Relaxed structures: Fm-3m Ag(100) on P-3m1 BaMg2Sb2(10-11)

16 cells of Ag(100) on 3 of BaMg2Sb2(10-11), with [05-3] along [1-10-1]; the film is strained by +0.7% and −2.5% in the plane and +1.3% along its normal. The learned potential PET-MAD placed the film on the substrate, for up to three pairs of terminations. DFT then relaxed up to 6 Å on each side of the interface, with the rest of the substrate held and the rest of the film rigid, and the same atoms of each slab alone.

The interface (Ag96Ba18Mg36Sb36), relaxed in r2SCAN+rVV10:
186
Lattice="-7.1638 -9.1385 0 7.1638 -9.1385 0 0 0 46.08" pbc="T T F"
Mg -2.386 -13.335 6.976
Mg 2.39 -13.335 6.976
Mg 0.002 -4.197 6.976
Sb -4.773 -11.932 7.333
Sb 0.003 -11.932 7.333
Sb 4.779 -11.932 7.333
Ba -2.385 -9.342 7.558
Ba 2.39 -9.342 7.558
Ba 0.003 -0.204 7.558
Sb -4.774 -6.82 7.81
Sb 0.002 -6.82 7.81
Sb 4.778 -6.82 7.81
Mg 0.003 -14.604 8.711
Mg -2.385 -5.466 8.711
Mg 2.391 -5.466 8.711
Mg -4.773 -11.494 10.2
Mg 0.003 -11.494 10.2
Mg 4.779 -11.494 10.2
Sb -2.388 -10.065 11.011
Sb 2.388 -10.065 11.011
Sb 0 -0.926 11.011
Ba -4.776 -7.488 11.278
Ba 0 -7.488 11.278
Ba 4.776 -7.488 11.278
Sb 0 -14.051 11.517
Sb -2.388 -4.913 11.517
Sb 2.388 -4.913 11.517
Mg -2.388 -12.645 12.35
Mg 2.388 -12.645 12.35
Mg 0 -3.506 12.35
Mg -2.388 -9.597 13.895
Mg 2.388 -9.597 13.895
Mg 0 -0.459 13.895
Sb -4.776 -8.191 14.727
Sb 0 -8.191 14.727
Sb 4.776 -8.191 14.727
Ba 0 -14.754 14.966
Ba -2.388 -5.616 14.966
Ba 2.388 -5.616 14.966
Sb -2.388 -12.179 15.206
Sb 2.388 -12.179 15.206
Sb 0 -3.041 15.206
Mg -4.776 -10.773 16.038
Mg 0 -10.773 16.038
Mg 4.776 -10.773 16.038
Mg -4.776 -7.725 17.583
Mg 0 -7.725 17.583
Mg 4.776 -7.725 17.583
Sb 0 -15.457 18.416
Sb -2.388 -6.319 18.416
Sb 2.388 -6.319 18.416
Ba -2.388 -12.882 18.655
Ba 2.388 -12.882 18.655
Ba 0 -3.744 18.655
Sb -4.776 -10.307 18.894
Sb 0 -10.307 18.894
Sb 4.776 -10.307 18.894
Mg 0 -18.04 19.726
Mg -2.388 -8.901 19.726
Mg 2.388 -8.901 19.726
Mg 0 -14.992 21.271
Mg -2.388 -5.853 21.271
Mg 2.388 -5.853 21.271
Sb -2.388 -13.585 22.104
Sb 2.388 -13.585 22.104
Sb 0 -4.447 22.104
Ba -4.771 -11.011 22.32
Ba 0.002 -11.018 22.346
Ba 4.77 -11.024 22.365
Sb -0.012 -17.591 22.554
Sb -2.377 -8.44 22.566
Sb 2.382 -8.442 22.574
Mg -4.783 -7.059 23.313
Mg 4.773 -7.039 23.34
Mg 0.001 -7.025 23.386
Mg -2.364 -13.084 24.902
Mg 2.374 -13.099 24.94
Mg 0.029 -3.926 24.954
Sb -4.728 -11.64 25.747
Sb 0.008 -11.728 25.816
Sb 4.79 -11.722 25.93
Ba 2.374 -9.168 26.01
Ba -2.341 -9.146 25.997
Ba -0.011 -0.033 25.985
Sb -4.812 -6.642 26.155
Sb 4.753 -6.634 26.226
Sb 0.065 -6.561 26.294
Mg -2.441 -5.277 26.665
Mg -0.053 -14.357 26.833
Mg 2.48 -5.053 26.84
Ag -4.191 -11.791 28.649
Ag -0.1 -12.272 28.722
Ag -2.356 -14.088 28.807
Ag -0.984 -2.09 28.779
Ag -0.535 -16.385 28.912
Ag 1.755 -14.653 28.878
Ag 3.956 -12.874 28.851
Ag 4.418 -8.976 28.911
Ag 0.34 -8.444 28.881
Ag -3.699 -7.821 28.876
Ag 0.756 -4.407 28.922
Ag 2.16 -10.653 28.976
Ag -1.928 -10.105 29.017
Ag -5.905 -9.533 28.981
Ag 2.6 -6.766 28.975
Ag -1.407 -6.18 28.971
Ag -0.313 -14.332 30.851
Ag 1.926 -12.682 30.912
Ag -2.131 -12.143 30.88
Ag -3.922 -9.847 30.944
Ag 6.403 -9.259 30.933
Ag -3.439 -5.798 30.925
Ag 2.817 -4.662 30.873
Ag -1.218 -4.099 30.933
Ag 1.015 -2.419 30.915
Ag 4.185 -10.968 30.968
Ag 0.122 -10.415 30.959
Ag 2.377 -8.691 30.976
Ag -1.678 -8.114 30.984
Ag -5.694 -7.505 30.966
Ag 4.629 -6.949 30.98
Ag 0.588 -6.411 30.999
Ag -0.536 -16.376 33.001
Ag 1.697 -14.663 33.002
Ag -2.326 -14.094 32.998
Ag 3.938 -12.961 33.017
Ag -0.096 -12.397 32.995
Ag -4.127 -11.831 32.992
Ag 2.148 -10.693 33.016
Ag -1.893 -10.132 33.008
Ag -5.914 -9.545 33.005
Ag 4.396 -8.97 33.02
Ag 0.353 -8.41 33.022
Ag -3.685 -7.82 33.008
Ag 2.602 -6.673 33.015
Ag -1.438 -6.106 33.02
Ag 0.809 -4.393 33.012
Ag -0.98 -2.116 33.015
Ag -0.315 -14.393 35.078
Ag 1.923 -12.68 35.078
Ag -2.106 -12.109 35.078
Ag 4.162 -10.966 35.078
Ag 0.132 -10.395 35.078
Ag -3.897 -9.824 35.078
Ag 6.401 -9.253 35.078
Ag 2.371 -8.682 35.078
Ag -1.659 -8.111 35.078
Ag -5.688 -7.539 35.078
Ag 4.61 -6.968 35.078
Ag 0.58 -6.397 35.078
Ag -3.45 -5.826 35.078
Ag 2.819 -4.684 35.078
Ag -1.211 -4.112 35.078
Ag 1.028 -2.399 35.078
Ag -0.545 -16.397 37.151
Ag 1.693 -14.683 37.151
Ag -2.336 -14.112 37.151
Ag 3.932 -12.97 37.151
Ag -0.098 -12.399 37.151
Ag -4.127 -11.828 37.151
Ag 2.141 -10.685 37.151
Ag -1.889 -10.114 37.151
Ag -5.918 -9.543 37.151
Ag 4.38 -8.972 37.151
Ag 0.35 -8.401 37.151
Ag -3.679 -7.83 37.151
Ag 2.589 -6.687 37.151
Ag -1.441 -6.116 37.151
Ag 0.798 -4.403 37.151
Ag -0.993 -2.118 37.151
Ag -0.322 -14.397 39.186
Ag 1.917 -12.684 39.186
Ag -2.113 -12.112 39.186
Ag 4.155 -10.97 39.186
Ag 0.126 -10.399 39.186
Ag -3.904 -9.828 39.186
Ag 6.394 -9.257 39.186
Ag 2.364 -8.685 39.186
Ag -1.665 -8.114 39.186
Ag -5.695 -7.543 39.186
Ag 4.603 -6.972 39.186
Ag 0.573 -6.401 39.186
Ag -3.456 -5.83 39.186
Ag 2.812 -4.687 39.186
Ag -1.218 -4.116 39.186
Ag 1.021 -2.403 39.186

The strained slab of Fm-3m Ag(100) alone (Ag96), relaxed in r2SCAN+rVV10:
96
Lattice="-7.1638 -9.1385 0 7.1638 -9.1385 0 0 0 24" pbc="T T F"
Ag -0.532 -16.403 6.858
Ag 1.7 -14.681 6.857
Ag -2.326 -14.119 6.856
Ag 3.946 -12.976 6.857
Ag -0.092 -12.394 6.856
Ag -4.117 -11.833 6.856
Ag 2.155 -10.69 6.858
Ag -1.886 -10.109 6.858
Ag -5.906 -9.547 6.858
Ag 4.395 -8.981 6.861
Ag 0.361 -8.411 6.862
Ag -3.675 -7.828 6.861
Ag 2.601 -6.7 6.858
Ag -1.428 -6.127 6.857
Ag 0.81 -4.413 6.856
Ag -0.978 -2.124 6.859
Ag -0.312 -14.399 8.891
Ag 1.928 -12.686 8.892
Ag -2.103 -12.117 8.893
Ag 4.171 -10.98 8.896
Ag 0.135 -10.404 8.896
Ag -3.895 -9.833 8.896
Ag 6.409 -9.264 8.896
Ag 2.379 -8.696 8.896
Ag -1.657 -8.118 8.898
Ag -5.684 -7.545 8.896
Ag 4.617 -6.98 8.894
Ag 0.587 -6.411 8.894
Ag -3.446 -5.831 8.893
Ag 2.824 -4.697 8.892
Ag -1.203 -4.126 8.892
Ag 1.034 -2.413 8.894
Ag -0.531 -16.4 10.967
Ag 1.706 -14.685 10.967
Ag -2.322 -14.117 10.967
Ag 3.947 -12.976 10.968
Ag -0.084 -12.403 10.968
Ag -4.112 -11.834 10.968
Ag 2.156 -10.691 10.968
Ag -1.876 -10.118 10.968
Ag -5.904 -9.548 10.968
Ag 4.396 -8.978 10.969
Ag 0.365 -8.406 10.969
Ag -3.667 -7.831 10.968
Ag 2.605 -6.693 10.967
Ag -1.426 -6.12 10.968
Ag 0.814 -4.41 10.967
Ag -0.977 -2.126 10.969
Ag -0.305 -14.402 13.036
Ag 1.934 -12.689 13.036
Ag -2.096 -12.117 13.036
Ag 4.173 -10.975 13.036
Ag 0.143 -10.404 13.036
Ag -3.887 -9.833 13.036
Ag 6.411 -9.262 13.036
Ag 2.382 -8.691 13.036
Ag -1.648 -8.12 13.036
Ag -5.678 -7.548 13.036
Ag 4.62 -6.977 13.036
Ag 0.591 -6.406 13.036
Ag -3.439 -5.835 13.036
Ag 2.829 -4.692 13.036
Ag -1.2 -4.121 13.036
Ag 1.038 -2.408 13.036
Ag -0.535 -16.406 15.11
Ag 1.704 -14.692 15.11
Ag -2.326 -14.121 15.11
Ag 3.943 -12.979 15.11
Ag -0.087 -12.408 15.11
Ag -4.117 -11.836 15.11
Ag 2.152 -10.694 15.11
Ag -1.878 -10.123 15.11
Ag -5.908 -9.552 15.11
Ag 4.39 -8.981 15.11
Ag 0.361 -8.41 15.11
Ag -3.669 -7.838 15.11
Ag 2.599 -6.696 15.11
Ag -1.43 -6.125 15.11
Ag 0.809 -4.412 15.11
Ag -0.982 -2.127 15.11
Ag -0.312 -14.406 17.144
Ag 1.927 -12.692 17.144
Ag -2.103 -12.121 17.144
Ag 4.166 -10.979 17.144
Ag 0.136 -10.408 17.144
Ag -3.894 -9.837 17.144
Ag 6.404 -9.265 17.144
Ag 2.375 -8.694 17.144
Ag -1.655 -8.123 17.144
Ag -5.684 -7.552 17.144
Ag 4.614 -6.981 17.144
Ag 0.584 -6.41 17.144
Ag -3.446 -5.839 17.144
Ag 2.823 -4.696 17.144
Ag -1.207 -4.125 17.144
Ag 1.032 -2.412 17.144
